Relaxed crystal structures

ZrGeTe3 (R-3), relaxed in r2SCAN:
{"group": "R-3", "cell": {"a": 7.277, "c": 20.436}, "sites": [["Zr", "6c", 0, 0, 0.158], ["Ge", "6c", 0, 0, 0.3491], ["Te", "18f", 0.3199, 0.0104, 0.2491]]}

Mg2In2Te5 (P-3m1), relaxed in r2SCANh:
{"group": "P-3m1", "cell": {"a": 4.36, "c": 18.074}, "sites": [["Mg", "2d", "1/3", "2/3", 0.0954], ["In", "2d", "1/3", "2/3", 0.6756], ["Te", "1a", 0, 0, 0], ["Te", "2d", "1/3", "2/3", 0.3979], ["Te", "2d", "1/3", "2/3", 0.8252]]}
